Relaxed structures from a DFT study of Ti on Si's site at the 30° Shockley partial in Si (Fd-3m)

They can include metastable forms and reference structures, such as a clean host or a free molecule. Learned potentials proposed many of the starting structures, and made any amorphous part.

The defect in the perfect supercell (Si575Ti, charge -2, net moment 1.2 μB), relaxed in r2SCAN:
576
Lattice="20.0042 -18.8602 0 20.0042 18.8602 0 0 0 15.3993" pbc="T T T"
Si 19.996 -16.512 -0.001
Si 22.221 -15.717 -0.001
Si 15.563 -13.366 -0.001
Si 22.236 -13.357 -0.001
Si 17.785 -12.578 -0.001
Si 11.117 -10.215 0.001
Si 17.791 -10.219 -0.001
Si 24.473 -10.199 -0.001
Si 13.341 -9.431 0.001
Si 20.015 -9.431 -0.002
Si 26.697 -9.393 0.005
Si 13.342 -7.074 0
Si 8.891 -6.286 0.001
Si 15.566 -6.29 0
Si 8.886 -3.929 0.001
Si 15.56 -3.932 0
Si 28.858 -3.871 0.042
Si 4.433 -3.143 0.001
Si 11.111 -3.145 0
Si 17.783 -3.147 -0.001
Si 24.452 -3.138 -0.001
Si 4.438 -0.785 0
Si 11.11 -0.787 0
Si 17.782 -0.789 -0.001
Si 24.448 -0.78 0
Si 31.102 -0.767 0.009
Si 6.662 0.001 0
Si 13.335 -0.004 -0.001
Si 20.004 -0.001 -0.001
Si 26.667 0.014 0.002
Si 6.667 2.359 0
Si 13.335 2.353 0
Si 20.003 2.356 -0.001
Si 26.668 2.369 0.001
Si 8.891 3.144 0
Si 22.225 3.146 0
Si 28.892 3.152 0.002
Si 8.902 5.502 0.003
Si 22.226 5.504 0.001
Si 28.895 5.508 0.002
Si 11.131 6.276 0.002
Si 24.448 6.293 0.001
Si 31.12 6.288 0.001
Si 24.448 8.65 0.002
Si 20 9.431 0.001
Si 26.672 9.434 0.002
Si 19.993 11.788 -0.002
Si 26.671 11.791 0.001
Si 15.506 12.521 0.006
Si 22.217 12.574 0
Si 22.212 14.931 -0.001
Si 13.403 9.38 0.097
Si 18.889 -15.721 1.924
Si 18.898 -13.362 1.924
Si 25.568 -13.355 1.923
Si 14.451 -12.577 1.924
Si 21.122 -12.572 1.923
Si 14.454 -10.219 1.925
Si 21.13 -10.213 1.923
Si 27.803 -10.205 1.921
Si 10.005 -9.429 1.926
Si 16.678 -9.434 1.924
Si 23.354 -9.423 1.922
Si 30.021 -9.402 1.903
Si 10.005 -7.071 1.926
Si 16.681 -7.076 1.923
Si 23.388 -7.065 1.909
Si 30.02 -7.038 1.891
Si 12.229 -6.288 1.926
Si 18.907 -6.291 1.922
Si 25.628 -6.282 1.89
Si 32.251 -6.299 1.897
Si 5.548 -3.927 1.925
Si 12.223 -3.931 1.925
Si 18.897 -3.934 1.923
Si 25.554 -3.923 1.93
Si 32.204 -3.934 1.905
Si 34.428 -3.159 1.916
Si 7.773 -3.144 1.926
Si 14.447 -3.147 1.924
Si 21.118 -3.145 1.923
Si 1.096 -0.79 1.922
Si 7.774 -0.786 1.925
Si 14.446 -0.79 1.925
Si 21.116 -0.787 1.924
Si 27.77 -0.757 1.937
Si 34.439 -0.799 1.921
Si 3.322 -0.001 1.923
Si 9.998 -0.002 1.925
Si 16.669 -0.003 1.923
Si 23.337 0.003 1.925
Si 29.996 0.015 1.932
Si 36.661 -0.01 1.923
Si 36.67 2.349 1.924
Si 3.33 2.358 1.923
Si 10 2.355 1.926
Si 16.668 2.356 1.923
Si 23.337 2.361 1.925
Si 30 2.368 1.93
Si 5.554 3.146 1.923
Si 12.226 3.133 1.929
Si 18.891 3.142 1.924
Si 32.229 3.138 1.923
Si 25.558 3.153 1.927
Si 12.227 5.488 1.931
Si 18.891 5.499 1.923
Si 25.56 5.509 1.926
Si 32.232 5.497 1.924
Si 7.786 6.296 1.922
Si 14.453 6.256 1.935
Si 21.113 6.289 1.925
Si 27.783 6.294 1.927
Si 21.113 8.647 1.926
Si 27.784 8.65 1.927
Si 16.687 9.43 1.932
Si 23.334 9.435 1.926
Si 16.66 11.785 1.921
Si 23.332 11.792 1.925
Si 18.882 12.566 1.926
Si 25.556 12.576 1.926
Si 18.861 14.924 1.914
Si 21.089 15.713 1.92
Si 27.754 -3.105 1.95
Si 14.482 8.605 2
Si 20.002 -16.505 3.85
Si 22.225 -15.716 3.849
Si 15.563 -13.363 3.85
Si 22.232 -13.358 3.849
Si 17.787 -12.576 3.849
Si 24.455 -12.569 3.848
Si 17.791 -10.218 3.849
Si 24.463 -10.211 3.848
Si 20.015 -9.431 3.848
Si 26.686 -9.422 3.846
Si 20.028 -7.073 3.844
Si 26.692 -7.063 3.845
Si 15.57 -6.292 3.85
Si 22.256 -6.287 3.838
Si 28.913 -6.282 3.834
Si 15.561 -3.935 3.848
Si 28.888 -3.922 3.848
Si 35.546 -3.933 3.845
Si 4.431 -3.142 3.849
Si 17.783 -3.15 3.846
Si 31.113 -3.145 3.841
Si 4.436 -0.785 3.849
Si 17.782 -0.792 3.846
Si 31.11 -0.786 3.849
Si 37.776 -0.79 3.849
Si 6.66 0.001 3.849
Si 20.003 -0.003 3.848
Si 33.334 -0.006 3.848
Si 39.999 -0.003 3.85
Si 6.665 2.36 3.849
Si 20.003 2.355 3.848
Si 33.338 2.353 3.85
Si 8.888 3.146 3.849
Si 22.225 3.146 3.849
Si 35.562 3.139 3.85
Si 8.893 5.505 3.849
Si 22.226 5.504 3.849
Si 11.114 6.294 3.847
Si 24.447 6.296 3.849
Si 31.121 6.287 3.85
Si 11.108 8.655 3.839
Si 13.333 11.804 3.844
Si 22.21 14.932 3.847
Si 17.766 15.711 3.848
Si 11.118 -10.216 3.85
Si 13.343 -9.432 3.85
Si 13.344 -7.075 3.851
Si 8.891 -6.286 3.851
Si 8.886 -3.929 3.851
Si 22.226 -3.93 3.851
Si 11.11 -3.146 3.851
Si 24.443 -3.142 3.852
Si 11.11 -0.788 3.85
Si 24.447 -0.782 3.85
Si 13.334 -0.007 3.852
Si 26.663 0.021 3.858
Si 13.336 2.349 3.853
Si 26.666 2.375 3.856
Si 15.56 3.13 3.854
Si 28.891 3.156 3.853
Si 15.565 5.485 3.86
Si 28.895 5.51 3.853
Si 17.784 6.282 3.852
Si 17.787 8.639 3.858
Si 24.448 8.652 3.85
Si 13.327 9.445 3.872
Si 20.006 9.431 3.854
Si 26.672 9.436 3.851
Si 20 11.789 3.851
Si 26.67 11.793 3.85
Si 15.558 12.57 3.851
Si 22.222 12.575 3.852
Si 18.891 -15.719 5.776
Si 18.898 -13.361 5.775
Si 25.565 -13.356 5.774
Si 14.452 -12.576 5.776
Si 21.121 -12.573 5.775
Si 14.455 -10.218 5.776
Si 21.127 -10.215 5.774
Si 27.79 -10.209 5.776
Si 10.006 -9.43 5.776
Si 16.68 -9.433 5.775
Si 23.35 -9.427 5.774
Si 30.012 -9.42 5.773
Si 10.004 -7.072 5.776
Si 16.688 -7.076 5.775
Si 23.355 -7.069 5.774
Si 30.012 -7.06 5.773
Si 12.229 -6.29 5.775
Si 18.915 -6.291 5.774
Si 25.576 -6.283 5.774
Si 32.237 -6.286 5.778
Si 5.545 -3.926 5.776
Si 12.224 -3.932 5.775
Si 18.893 -3.933 5.774
Si 25.561 -3.925 5.773
Si 32.216 -3.927 5.775
Si 14.448 -3.152 5.774
Si 7.77 -3.142 5.775
Si 21.112 -3.147 5.774
Si 27.783 -3.138 5.773
Si 34.441 -3.149 5.776
Si 1.102 -0.787 5.776
Si 7.772 -0.785 5.775
Si 14.448 -0.796 5.774
Si 21.114 -0.788 5.774
Si 27.779 -0.778 5.774
Si 34.444 -0.79 5.776
Si 3.326 0 5.776
Si 9.997 0 5.774
Si 16.672 -0.013 5.773
Si 23.334 0.002 5.774
Si 30.003 0.005 5.774
Si 36.667 -0.005 5.776
Si 16.675 2.341 5.773
Si 3.331 2.358 5.775
Si 9.999 2.359 5.774
Si 23.335 2.361 5.775
Si 30.003 2.363 5.774
Si 36.672 2.354 5.776
Si 5.554 3.146 5.775
Si 12.222 3.145 5.773
Si 18.894 3.138 5.774
Si 32.229 3.142 5.775
Si 25.553 3.161 5.775
Si 12.222 5.505 5.774
Si 18.897 5.496 5.775
Si 25.557 5.515 5.776
Si 32.232 5.5 5.776
Si 7.783 6.293 5.774
Si 14.446 6.286 5.775
Si 21.117 6.288 5.775
Si 27.782 6.298 5.775
Si 14.446 8.646 5.787
Si 21.118 8.645 5.777
Si 27.784 8.653 5.776
Si 16.669 9.431 5.777
Si 23.338 9.436 5.776
Si 16.668 11.789 5.778
Si 23.336 11.793 5.776
Si 18.89 12.572 5.777
Si 25.558 12.577 5.776
Si 18.879 14.93 5.776
Si 21.102 15.716 5.776
Si 20.002 -16.505 7.701
Si 22.224 -15.716 7.701
Si 15.563 -13.362 7.701
Si 22.232 -13.358 7.701
Si 17.787 -12.575 7.701
Si 24.455 -12.569 7.7
Si 11.118 -10.216 7.701
Si 17.792 -10.217 7.701
Si 24.462 -10.21 7.7
Si 13.342 -9.432 7.701
Si 20.017 -9.43 7.701
Si 26.683 -9.421 7.702
Si 13.344 -7.075 7.7
Si 20.029 -7.073 7.705
Si 26.691 -7.062 7.703
Si 8.891 -6.286 7.701
Si 15.569 -6.292 7.699
Si 22.258 -6.287 7.71
Si 28.911 -6.28 7.711
Si 8.885 -3.929 7.7
Si 15.561 -3.935 7.7
Si 22.226 -3.93 7.697
Si 28.888 -3.92 7.699
Si 35.546 -3.932 7.707
Si 4.431 -3.143 7.703
Si 11.11 -3.146 7.699
Si 17.783 -3.15 7.7
Si 24.443 -3.142 7.695
Si 31.112 -3.14 7.704
Si 4.436 -0.785 7.702
Si 11.11 -0.789 7.698
Si 17.782 -0.792 7.7
Si 24.447 -0.783 7.698
Si 31.109 -0.782 7.699
Si 37.776 -0.79 7.703
Si 6.66 0.001 7.701
Si 13.334 -0.008 7.696
Si 20.003 -0.003 7.699
Si 26.663 0.02 7.691
Si 33.334 -0.005 7.703
Si 39.999 -0.003 7.702
Si 13.336 2.348 7.693
Si 6.665 2.36 7.7
Si 20.004 2.355 7.7
Si 26.666 2.374 7.695
Si 33.339 2.354 7.702
Si 8.888 3.146 7.7
Si 15.561 3.128 7.692
Si 22.225 3.146 7.7
Si 35.562 3.14 7.702
Si 28.891 3.155 7.696
Si 8.893 5.506 7.7
Si 15.566 5.481 7.687
Si 22.226 5.504 7.701
Si 28.894 5.51 7.698
Si 11.114 6.295 7.7
Si 17.784 6.281 7.697
Si 24.447 6.296 7.702
Si 31.121 6.286 7.702
Si 17.785 8.639 7.697
Si 11.111 8.656 7.707
Si 24.449 8.652 7.702
Si 13.332 9.442 7.706
Si 20.005 9.431 7.7
Si 26.672 9.436 7.702
Si 13.332 11.803 7.715
Si 20 11.789 7.703
Si 26.671 11.792 7.702
Si 15.557 12.57 7.703
Si 22.222 12.575 7.701
Si 22.21 14.932 7.705
Si 17.765 15.712 7.704
Si 18.889 -15.72 9.627
Si 18.899 -13.361 9.627
Si 25.568 -13.354 9.626
Si 14.451 -12.577 9.627
Si 21.123 -12.572 9.627
Si 14.454 -10.219 9.626
Si 21.131 -10.213 9.627
Si 27.801 -10.202 9.627
Si 10.005 -9.429 9.626
Si 16.678 -9.434 9.626
Si 23.356 -9.423 9.628
Si 30.016 -9.397 9.635
Si 10.004 -7.071 9.625
Si 16.681 -7.076 9.626
Si 23.39 -7.065 9.639
Si 12.229 -6.288 9.625
Si 18.906 -6.29 9.626
Si 5.548 -3.927 9.626
Si 12.223 -3.931 9.624
Si 18.897 -3.933 9.625
Si 25.554 -3.923 9.618
Si 32.201 -3.929 9.64
Si 34.427 -3.158 9.635
Si 7.772 -3.144 9.625
Si 14.447 -3.148 9.624
Si 21.119 -3.145 9.625
Si 27.754 -3.106 9.598
Si 1.097 -0.79 9.63
Si 7.773 -0.786 9.625
Si 14.446 -0.79 9.623
Si 21.116 -0.787 9.624
Si 27.77 -0.757 9.612
Si 34.439 -0.799 9.63
Si 3.322 -0.001 9.628
Si 9.997 -0.003 9.624
Si 16.669 -0.004 9.624
Si 23.337 0.003 9.624
Si 29.995 0.017 9.617
Si 36.661 -0.009 9.629
Si 3.33 2.358 9.627
Si 9.999 2.354 9.622
Si 16.669 2.353 9.624
Si 23.337 2.361 9.624
Si 30 2.37 9.62
Si 36.67 2.35 9.628
Si 5.554 3.147 9.626
Si 12.225 3.131 9.617
Si 18.892 3.141 9.624
Si 32.228 3.138 9.629
Si 25.558 3.153 9.623
Si 12.229 5.485 9.613
Si 18.892 5.498 9.625
Si 25.559 5.509 9.625
Si 32.232 5.497 9.627
Si 7.786 6.298 9.625
Si 14.455 6.25 9.611
Si 21.114 6.289 9.625
Si 27.783 6.293 9.625
Si 14.477 8.598 9.589
Si 21.113 8.646 9.627
Si 27.784 8.65 9.626
Si 16.682 9.429 9.623
Si 23.335 9.435 9.627
Si 16.659 11.785 9.633
Si 23.332 11.792 9.628
Si 18.881 12.566 9.626
Si 25.556 12.576 9.627
Si 18.861 14.924 9.638
Si 21.089 15.713 9.632
Si 30.02 -7.034 9.651
Si 25.63 -6.282 9.659
Si 32.249 -6.291 9.656
Si 15.566 -6.29 11.549
Si 15.56 -3.932 11.549
Si 22.233 -3.928 11.549
Si 28.859 -3.872 11.507
Si 11.111 -3.145 11.549
Si 17.783 -3.147 11.549
Si 24.452 -3.138 11.549
Si 31.072 -3.105 11.546
Si 11.11 -0.788 11.549
Si 17.782 -0.789 11.549
Si 24.448 -0.78 11.548
Si 31.101 -0.763 11.54
Si 13.335 -0.005 11.548
Si 20.004 -0.001 11.549
Si 26.667 0.015 11.547
Si 6.667 2.359 11.549
Si 13.335 2.352 11.546
Si 20.003 2.356 11.549
Si 26.668 2.37 11.549
Si 8.891 3.145 11.548
Si 22.225 3.146 11.549
Si 28.892 3.152 11.549
Si 8.903 5.504 11.545
Si 15.559 5.496 11.549
Si 22.225 5.503 11.55
Si 11.132 6.275 11.539
Si 17.781 6.284 11.549
Si 11.106 8.619 11.539
Si 13.37 9.442 11.455
Si 15.506 12.531 11.543
Si 19.997 -16.51 11.552
Si 22.223 -15.716 11.552
Si 15.563 -13.366 11.552
Si 22.237 -13.355 11.551
Si 17.785 -12.578 11.552
Si 24.463 -12.561 11.551
Si 11.117 -10.215 11.551
Si 17.791 -10.219 11.551
Si 24.477 -10.198 11.553
Si 13.341 -9.431 11.55
Si 20.015 -9.431 11.551
Si 26.703 -9.393 11.551
Si 13.342 -7.074 11.55
Si 20.024 -7.073 11.55
Si 26.804 -7.03 11.593
Si 8.891 -6.286 11.55
Si 22.25 -6.286 11.552
Si 29.055 -6.202 11.643
Si 35.5 -3.973 11.572
Si 8.886 -3.929 11.55
Si 4.433 -3.143 11.551
Si 4.437 -0.786 11.551
Si 37.76 -0.806 11.556
Si 6.662 0 11.55
Si 33.328 -0.015 11.557
Si 39.986 -0.009 11.554
Si 33.339 2.346 11.555
Si 15.558 3.139 11.551
Si 35.558 3.135 11.553
Si 28.895 5.508 11.55
Si 24.448 6.293 11.55
Si 31.12 6.288 11.551
Si 17.781 8.641 11.552
Si 24.448 8.65 11.551
Si 20.002 9.43 11.551
Si 26.672 9.434 11.551
Si 13.271 11.82 11.634
Si 19.994 11.788 11.553
Si 26.67 11.791 11.551
Si 22.217 12.574 11.552
Si 22.212 14.931 11.552
Si 17.726 15.696 11.564
Si 18.87 -15.743 13.475
Si 18.889 -13.378 13.475
Si 25.572 -13.356 13.474
Si 14.451 -12.575 13.475
Si 21.115 -12.581 13.474
Si 14.454 -10.217 13.475
Si 21.127 -10.22 13.474
Si 27.773 -10.219 13.482
Si 10.004 -9.429 13.476
Si 16.678 -9.432 13.475
Si 23.352 -9.425 13.474
Si 29.958 -9.403 13.46
Si 10.004 -7.072 13.475
Si 16.681 -7.074 13.474
Si 23.373 -7.067 13.473
Si 30.644 -6.419 13.479
Si 12.228 -6.288 13.475
Si 18.906 -6.289 13.474
Si 25.603 -6.275 13.473
Si 31.921 -4.154 13.467
Si 5.548 -3.928 13.475
Si 12.224 -3.931 13.474
Si 18.896 -3.931 13.474
Si 25.57 -3.917 13.474
Si 34.241 -3.326 13.474
Si 7.773 -3.143 13.475
Si 14.448 -3.147 13.474
Si 21.118 -3.144 13.473
Si 27.786 -3.121 13.474
Si 34.371 -0.916 13.475
Si 1.099 -0.79 13.475
Si 7.774 -0.786 13.475
Si 14.446 -0.79 13.473
Si 21.116 -0.786 13.474
Si 27.775 -0.769 13.474
Si 36.605 -0.067 13.475
Si 3.323 -0.001 13.475
Si 9.998 -0.001 13.474
Si 16.669 -0.004 13.474
Si 23.337 0.003 13.474
Si 29.999 0.013 13.475
Si 36.646 2.31 13.475
Si 3.332 2.357 13.475
Si 10 2.356 13.473
Si 16.67 2.353 13.474
Si 23.337 2.361 13.474
Si 30.001 2.366 13.475
Si 5.556 3.145 13.474
Si 12.225 3.136 13.472
Si 18.892 3.141 13.474
Si 32.227 3.143 13.475
Si 25.558 3.153 13.475
Si 12.225 5.49 13.47
Si 18.893 5.499 13.474
Si 25.559 5.509 13.475
Si 32.231 5.5 13.475
Si 7.797 6.284 13.474
Si 14.437 6.293 13.466
Si 21.114 6.288 13.475
Si 27.783 6.293 13.475
Si 21.113 8.646 13.476
Si 27.784 8.649 13.476
Si 14.453 8.652 13.482
Si 16.668 9.44 13.472
Si 23.335 9.434 13.476
Ti 12.171 10.435 13.506
Si 16.646 11.792 13.472
Si 23.333 11.791 13.476
Si 18.871 12.568 13.475
Si 25.556 12.575 13.476
Si 18.869 14.924 13.475
Si 21.093 15.713 13.476
Si 29.05 -6.202 15.304
Si 13.263 11.798 15.309
Si 24.462 -12.562 15.397
Si 20.024 -7.073 15.397
Si 26.8 -7.03 15.356
Si 22.25 -6.286 15.395
Si 35.495 -3.979 15.378
Si 22.233 -3.928 15.397
Si 31.073 -3.111 15.396
Si 37.758 -0.81 15.394
Si 33.328 -0.015 15.393
Si 39.985 -0.012 15.396
Si 33.339 2.345 15.395
Si 15.556 3.144 15.396
Si 35.558 3.135 15.398
Si 15.556 5.505 15.392
Si 17.78 6.286 15.397
Si 11.125 8.623 15.392
Si 17.777 8.642 15.395
Si 17.723 15.691 15.387
